Relaxed crystal structures

Au2InAl2 (P63/mmc), relaxed in r2SCAN:
{"group": "P6_3/mmc", "cell": {"a": 4.225, "c": 12.784}, "sites": [["Au", "4f", "1/3", "2/3", 0.134], ["In", "2b", 0, 0, 0.25], ["Al", "4f", "1/3", "2/3", 0.5655]]}

Pt2InAl2 (P63/mmc), relaxed in r2SCAN:
{"group": "P6_3/mmc", "cell": {"a": 4.052, "c": 12.967}, "sites": [["Pt", "4f", "1/3", "2/3", 0.1312], ["In", "2b", 0, 0, 0.25], ["Al", "4f", "1/3", "2/3", 0.5626]]}

Ca2Pt2In (C2/c), relaxed in r2SCAN:
{"group": "C2/c", "cell": {"a": 10.112, "b": 5.686, "c": 8.136, "beta": 104.57}, "sites": [["Ca", "8f", 0.3512, 0.1483, 0.3512], ["Pt", "8f", 0.1364, 0.1394, 0.003], ["In", "4e", 0, 0.1512, 0.25]]}

Hf2Pt2In (P42/mnm), relaxed in r2SCAN:
{"group": "P4_2/mnm", "cell": {"a": 7.498, "c": 6.779}, "sites": [["Hf", "4f", 0.3495, 0.3495, 0], ["Hf", "4g", 0.1821, 0.8179, 0], ["Pt", "8j", 0.1316, 0.1316, 0.2192], ["In", "4d", 0, 0.5, 0.25]]}

Th2Pt2In (P4/mbm), relaxed in r2SCAN:
{"group": "P4/mbm", "cell": {"a": 7.932, "c": 3.833}, "sites": [["Th", "4g", 0.1735, 0.6735, 0], ["Pt", "4h", 0.3695, 0.8695, 0.5], ["In", "2b", 0, 0, 0.5]]}

Th2Pt2In (P4/mbm), relaxed in PBE:
{"group": "P4/mbm", "cell": {"a": 7.965, "c": 3.838}, "sites": [["Th", "4g", 0.173, 0.673, 0], ["Pt", "4h", 0.3696, 0.8696, 0.5], ["In", "2b", 0, 0, 0.5]]}

Zr2Pt2In (P42/mnm), relaxed in r2SCAN:
{"group": "P4_2/mnm", "cell": {"a": 7.523, "c": 6.861}, "sites": [["Zr", "4f", 0.3479, 0.3479, 0], ["Zr", "4g", 0.1848, 0.8152, 0], ["Pt", "8j", 0.1309, 0.1309, 0.2177], ["In", "4d", 0, 0.5, 0.25]]}

Ac2Pt2In (P4/mbm), relaxed in r2SCAN:
{"group": "P4/mbm", "cell": {"a": 8.139, "c": 4.076}, "sites": [["Ac", "4g", 0.1732, 0.6732, 0], ["Pt", "4h", 0.3705, 0.8705, 0.5], ["In", "2b", 0, 0, 0.5]]}

Ac2Pt2In (C2/c), relaxed in r2SCAN:
{"group": "C2/c", "cell": {"a": 10.601, "b": 5.995, "c": 8.589, "beta": 105.22}, "sites": [["Ac", "8f", 0.352, 0.154, 0.3505], ["Pt", "8f", 0.1373, 0.1362, -0.002], ["In", "4e", 0, 0.1568, 0.25]]}

Ac2Ir2In (P4/mbm), relaxed in r2SCAN:
{"group": "P4/mbm", "cell": {"a": 7.819, "c": 4.253}, "sites": [["Ac", "4g", 0.1802, 0.6802, 0], ["Ir", "4h", 0.3813, 0.8813, 0.5], ["In", "2b", 0, 0, 0.5]]}

Ac2Ir2In (C2/c), relaxed in r2SCAN:
{"group": "C2/c", "cell": {"a": 10.537, "b": 6.005, "c": 8.363, "beta": 104.01}, "sites": [["Ac", "8f", 0.3552, 0.1554, 0.3534], ["Ir", "8f", 0.1439, 0.142, 0.0006], ["In", "4e", 0, 0.1374, 0.25]]}

Th2Pt2In (Cmmm), relaxed in r2SCAN:
{"group": "Cmmm", "cell": {"a": 4.303, "b": 15.027, "c": 3.819}, "sites": [["Th", "4j", 0, 0.3625, 0.5], ["Pt", "4i", 0, 0.1873, 0], ["In", "2a", 0, 0, 0]]}

Th2Pt2In (Immm), relaxed in r2SCAN:
{"group": "Immm", "cell": {"a": 4.528, "b": 6.328, "c": 8.306}, "sites": [["Th", "4j", 0.5, 0, 0.295], ["Pt", "4h", 0, 0.217, 0.5], ["In", "2a", 0, 0, 0]]}
